Relaxed structures: amorphous Sb40Te39Se21

A learned potential made each cell by melting and quenching, and DFT then relaxed it at 0 K.

A cell of the glass, with its volume free (40 Sb, 21 Se and 39 Te atoms), relaxed in r2SCAN+rVV10:
100
Lattice="14.9987 0 0 0 14.9987 0 0 0 14.9987" pbc="T T T"
Sb 7.465 11.251 0.329
Te 14.116 13.125 0.33
Sb 9.156 7.467 0.432
Sb 5.188 4.215 0.537
Sb 9.045 0.302 0.69
Sb 2.989 7.248 0.823
Te 11.626 1.567 1.198
Te 5.707 13.534 1.36
Se 12.216 6.684 1.512
Sb 1.731 11.7 1.642
Se 5.276 6.518 1.815
Te 8.665 5.149 1.9
Se 7.705 9.098 1.997
Se 11.733 10.299 2.089
Te 4.036 10.112 2.337
Sb 13.827 8.665 2.528
Sb 2.967 14.237 2.594
Te 4.556 2.503 2.734
Se 9.475 13.212 2.797
Te 8.132 1.789 3.063
Sb 1.876 3.297 3.203
Te 1.468 6.75 3.225
Te 0.602 0.733 3.531
Sb 12.753 12.198 3.539
Sb 11.466 5.839 3.819
Sb 7.166 14.068 3.771
Se 0.056 10.981 3.954
Sb 9.254 10.202 4.132
Te 13.588 3.862 4.254
Sb 10.453 0.547 4.485
Sb 2.788 8.866 4.585
Se 6.853 11.23 4.642
Te 5.316 7.586 5.095
Te 3.656 13.16 5.13
Te 12.857 7.914 5.296
Te 5.1 1.028 5.949
Se 10.665 2.937 5.924
Te 8.921 7.906 5.926
Te 11.507 11.365 5.979
Sb 0.985 13.398 6.018
Se 12.928 14.814 5.957
Te 1.977 3.507 6.08
Sb 14.831 5.774 6.058
Te 6.634 3.347 6.46
Sb 5.523 10.028 6.537
Te 8.764 14.554 6.549
Sb 12.965 2.136 7.192
Sb 3.953 5.322 7.299
Se 1.492 11.064 7.394
Te 2.203 7.571 7.656
Sb 8.949 2.378 7.885
Te 7.929 9.516 7.902
Sb 11.308 13.8 7.956
Te 1.261 0.168 8.18
Sb 13.623 10.176 8.154
Se 9.831 4.92 8.52
Sb 4.063 0.569 8.576
Te 13.53 5.359 8.596
Te 4.979 12.857 8.689
Se 11.705 1.177 9.266
Se 3.097 4.025 9.533
Te 11.069 9.414 9.465
Te 13.658 12.629 9.561
Te 6.517 6.215 9.659
Sb 2.608 11.623 9.681
Sb 4.306 9.148 9.82
Sb 0.923 6.32 10.035
Se 9.367 12.911 9.989
Te 6.748 1.394 10.205
Te -0.001 9.041 10.541
Sb 8.661 4.586 10.744
Sb 11.293 11.676 11.303
Sb 4.627 5.052 11.391
Sb 12.571 7.543 11.359
Sb 9.144 0.134 11.637
Sb 8.084 8.421 11.575
Se 5.971 10.44 11.579
Sb 5.13 14.712 11.85
Te 3.196 7.512 11.88
Te 0.712 14.687 11.873
Sb 14.381 3.229 12.082
Se 11.812 2.816 12.271
Se 9.941 6.334 12.268
Te 14.648 5.889 12.907
Sb 0.361 11.964 13.042
Se 7.303 13.983 13.121
Te 4.016 1.88 13.299
Te 9.459 10.232 13.3
Se 10.719 13.735 13.569
Te 12.497 9.223 13.71
Sb 12.852 0.301 13.81
Te 8.4 2.508 13.792
Te 6.705 7.276 13.798
Te 3.099 12.348 13.974
Sb 5.125 9.862 14.064
Sb 1.721 0.504 14.363
Se 14.969 2.517 14.557
Sb 10.713 3.9 14.563
Se 2.779 4.853 14.705
Te 0.174 9.266 14.696

A cell of the glass, with its volume free (40 Sb, 21 Se and 39 Te atoms), relaxed in r2SCAN+rVV10:
100
Lattice="15.054 0 0 0 15.054 0 0 0 15.054" pbc="T T T"
Te 4.847 4.735 0.117
Te 1.435 2.638 0.6
Sb 9.69 3.748 0.597
Te 12.947 5.281 0.692
Se 7.897 1.849 0.769
Se 8.548 9.932 0.861
Se 12.127 10.173 0.941
Sb 0.386 12.404 1.003
Sb 10.437 8.164 1.065
Se 2.659 13.647 1.305
Sb 13.289 2.557 1.575
Se 8.143 5.648 1.726
Sb 14.227 8.8 1.674
Se 4.949 0.872 1.804
Sb 2.761 5.14 2.103
Sb 6.293 3.202 2.327
Te 6.17 12.12 2.265
Te 9.635 13.912 2.459
Te 14.119 14.532 2.505
Sb 2.443 0.85 2.679
Se 10.919 2.866 2.781
Te 3.826 7.877 2.916
Se 0.522 10.624 2.886
Sb 8.722 11.228 3.12
Se 10.642 7.855 3.675
Sb 6.353 8.668 3.836
Sb 6.797 14.467 3.865
Se 3.786 3.716 4.075
Sb 13.213 5.342 4.081
Sb 9.4 5.545 4.103
Te 14.558 2.91 4.177
Te 0.631 6.808 4.339
Sb 3.653 11.377 4.307
Sb 11.9 14.082 4.324
Se 12.098 11.568 4.582
Te 7.74 2.457 4.928
Te 4.214 14.008 5.373
Te 7.458 6.838 5.831
Se 5.341 10.061 5.816
Se 8.181 13.344 5.833
Sb 1.999 4.519 6.064
Te 1.408 11.27 6.256
Sb 6.037 4.221 6.395
Te 0.505 0.368 6.496
Te 11.576 4.982 6.526
Te 11.531 2.258 6.744
Te 13.019 8.598 6.708
Te 3.698 6.766 6.856
Sb 0.775 8.158 7.024
Te 9.638 10.254 7.07
Sb 12.222 11.415 7.333
Sb 6.159 12.901 7.413
Se 11.317 14.115 7.699
Sb 8.723 1.408 7.863
Sb 1.921 13.488 8.004
Te 14.94 5.443 8.117
Te 3.371 3.114 8.295
Sb 13.522 0.202 8.501
Te 5.835 0.414 8.527
Te 7.964 4.069 8.517
Te 6.538 8.583 8.886
Sb 3.963 5.612 9.43
Se 10.311 6.865 9.38
Se 14.809 13.034 9.393
Sb 13.038 7.984 9.599
Sb 9.276 9.336 9.718
Te 7.854 12.306 9.975
Te 0.862 8.726 10.127
Te 3.803 11.083 10.063
Sb 1.265 5.945 10.511
Te 12.008 10.482 10.489
Te 9.294 1.28 10.715
Se 12.36 4.164 10.694
Sb 10.212 13.619 10.895
Sb 6.264 2.404 11.248
Sb 12.482 1.685 11.306
Sb 6.704 6.526 11.335
Sb 5.551 13.616 11.513
Te 0.253 2.056 11.614
Sb 5.944 9.985 11.653
Se 3.784 3.207 11.846
Sb 10.457 5.941 11.864
Sb 1.788 11.776 11.94
Se 2.602 14.226 12.277
Te 13.489 13.278 12.512
Te 12.708 7.537 12.735
Te 8.584 8.204 12.723
Te 4.575 7.81 12.78
Te 7.583 4.286 13.003
Se 6.437 0.511 13.086
Sb 14.212 5.137 13.169
Sb 0.426 0.042 13.529
Se 5.826 11.891 13.482
Te 9.422 12.829 13.483
Te 11.538 1.529 14.099
Sb 0.313 9.069 14.059
Sb 4.037 2.131 14.215
Te 1.52 6.539 14.166
Te 2.69 10.574 14.424
Sb 11.765 13.767 14.738

A cell of the glass, with its volume free (40 Sb, 21 Se and 39 Te atoms), relaxed in r2SCAN+rVV10:
100
Lattice="14.9972 0 0 0 14.9972 0 0 0 14.9972" pbc="T T T"
Sb 0.922 3.601 0.012
Se 2.683 5.604 -0.001
Te 2.194 9.754 0.457
Se 12.013 12.746 0.526
Sb 14.526 11.746 0.562
Te 2.835 13.647 0.767
Sb 4.292 1.237 0.992
Sb 0.402 7.625 1.024
Te 13.134 9.383 1.164
Te 9.162 9.004 1.749
Sb 7.751 6.413 1.848
Sb 8.604 0.794 1.903
Te 5.946 11.399 1.902
Te 5.936 3.818 2.032
Te 9.967 4.41 2.105
Sb 0.61 14.834 2.068
Te 12.179 1.369 2.587
Te 2.031 2.288 2.61
Te 5.09 7.861 2.583
Se 13.992 4.847 2.894
Sb 3.652 5.345 2.912
Se 9.32 13.47 3.004
Sb 11.91 13.539 2.967
Sb 2.522 9.917 3.287
Sb 11.928 6.364 3.393
Te 5.531 0.479 3.504
Se 1.291 7.582 3.495
Se 0.455 11.485 3.733
Sb 7.784 10.47 3.808
Sb 4.434 12.884 3.843
Te 8.269 6.46 4.684
Sb 6.197 8.358 5.129
Te 13.381 8.657 5.215
Sb 11.004 10.252 5.17
Te 13.468 1.246 5.354
Sb 13.925 4.055 5.505
Sb 6.681 3.949 5.611
Se 11.46 5.01 5.584
Te 4.282 5.386 5.758
Sb 7.58 14.377 5.839
Se 5.952 12.229 5.894
Te 2.305 14.044 6.189
Te 9.582 1.923 6.267
Se 1.901 2.671 6.288
Sb 0.788 11.692 6.327
Se 2.941 10.191 6.435
Se 12.109 12.152 6.575
Te 5.61 1.241 7.041
Te 0.622 6.677 6.992
Te 9.867 8.855 7.324
Sb 12.547 7.432 7.694
Sb 11.091 0.036 7.84
Sb 0.708 0.878 7.788
Te 7.367 4.778 8.247
Sb 3.322 3.457 8.321
Te 8.661 13.483 8.315
Sb 1.899 8.841 8.424
Sb 7.84 2.009 8.603
Se 3.927 7.248 8.682
Te 13.972 3.606 8.788
Sb 11.35 11.253 8.984
Sb 4.374 13.172 9.227
Sb 1.219 5.256 9.393
Te 13.529 9.485 9.433
Se 5.045 10.644 9.541
Se 2.566 1.306 9.639
Se 12.988 13.317 9.595
Te 1.661 12.503 9.67
Te 10.709 1.493 10.35
Te 7.557 7.767 10.405
Sb 7.473 10.611 10.557
Te 11.177 6.13 10.767
Sb 4.423 7.756 11.246
Te 5.858 1.37 11.345
Se 14.433 1.02 11.36
Se 4.27 5.187 11.392
Sb 12.787 3.85 11.451
Sb 12.312 14.527 11.8
Te 1.619 8.475 11.936
Se 9.161 13.399 11.964
Te 4.786 13.904 11.957
Te 10.711 10.229 12.242
Sb 2.128 11.234 12.173
Sb 12.608 7.744 12.627
Te 14.747 5.442 12.701
Te 14.362 11.735 12.727
Sb 8.389 0.766 12.82
Sb 1.142 14.862 13.012
Te 8.193 4.618 13.095
Te 2.66 2.291 13.238
Sb 8.045 7.605 13.235
Te 6.639 10.527 13.267
Sb 5.025 4.724 13.889
Sb 9.124 11.753 14.059
Se 5.586 7.279 14.194
Sb 10.748 4.435 14.346
Se 11.264 6.975 14.741
Se 14.457 0.645 14.859
Te 10.681 1.107 14.955
Te 6.91 14.552 14.979

A cell of the glass, with its volume free (40 Sb, 21 Se and 39 Te atoms), relaxed in r2SCAN+rVV10:
100
Lattice="14.9408 0 0 0 14.9408 0 0 0 14.9408" pbc="T T T"
Sb 1.527 2.55 0.139
Te 5.893 13.491 0.464
Te 1.801 14.564 0.532
Se 1.532 9.642 0.581
Sb 7.275 7.677 0.756
Sb 14.751 7.699 0.793
Te 8.007 10.44 0.893
Te 13.372 4.398 0.95
Se 9.077 4.121 1.184
Sb 10.806 6.172 1.623
Sb 8.746 14.638 1.629
Sb 4.623 0.654 1.929
Te 12.387 9.101 2.018
Te 5.553 4.493 2.188
Sb 4.423 11.7 2.203
Sb 2.956 5.667 2.626
Te 11.192 1.121 2.658
Se 4.31 8.169 2.694
Se 7.144 1.365 2.787
Se 8.648 7.336 2.947
Te 14.08 13.531 3.059
Se 2.133 3.049 3.275
Sb 6.756 10.452 3.447
Sb 2.183 9.481 3.546
Sb 9.599 3.347 3.609
Te 0.383 7.183 3.592
Se 11.508 5.178 3.909
Te 10.523 10.99 3.9
Te 3.849 13.536 4.222
Te 8.324 12.686 4.375
Sb 6.234 6.393 4.459
Sb 4.417 3.082 4.72
Sb 0.757 0.006 4.904
Te 14.057 10.155 5.034
Te 13.835 2.278 5.189
Sb 12.567 12.597 5.36
Se 3.775 5.505 5.557
Se 3.087 9.392 6.034
Te 10.308 0.251 6.146
Te 7.295 4.251 6.133
Se 10.371 7.476 6.316
Sb 1.053 3.645 6.637
Te 6.434 0.041 6.67
Sb 1.347 11.25 6.741
Se 2.856 1.75 6.769
Sb 5.607 12.2 6.817
Te 6.438 8.322 6.867
Se 14.202 6.359 7.076
Te 11.211 4.079 7.362
Sb 12.452 8.776 7.373
Te 14.576 13.94 7.363
Sb 12.471 1.497 7.603
Te 10.832 11.258 7.809
Sb 5.907 5.741 8.14
Sb 1.461 7.463 8.114
Se 3.444 12.702 8.162
Sb 9.052 8.371 8.326
Sb 8.637 14.678 8.505
Sb 4.425 0.55 9.037
Te 0.185 9.879 9.014
Te 0.013 2.907 9.128
Sb 13.086 5.127 9.198
Te 7.136 11.468 9.195
Te 8.78 2.477 9.319
Te 8.356 5.841 9.686
Se 3.974 8.868 9.925
Te 4.67 3.27 10.029
Te 11.593 7.992 10.147
Sb 11.737 10.93 10.548
Te 1.497 6.072 10.607
Sb 1.326 12.678 10.694
Sb 4.816 11.183 10.79
Te 10.886 14.215 10.888
Te 2.114 0.47 10.966
Te 6.398 14.639 11.187
Sb 6.956 2.46 11.499
Sb 7.189 7.934 11.652
Sb 2.105 8.607 11.748
Sb 13.212 0.932 11.896
Te 11.631 3.511 11.939
Se 9.525 10.623 11.857
Se 14.045 13.015 11.929
Te 5.387 5.962 12.494
Se 0.623 2.963 12.6
Se 2.275 11.631 12.926
Te 13.517 9.319 13.024
Se 5.831 10.085 12.991
Sb 9.365 13.139 12.998
Sb 13.857 4.894 13.146
Sb 3.715 14.496 13.287
Te 9.128 7.034 13.61
Sb 3.977 7.984 13.919
Se 8.961 0.885 14.182
Te 4.291 2.272 14.205
Sb 14.842 11.596 14.234
Se 13.123 0.587 14.423
Sb 11.008 9.78 14.492
Te 2.174 5.723 14.725
Sb 11.176 2.381 14.911
Te 11.442 12.579 14.889
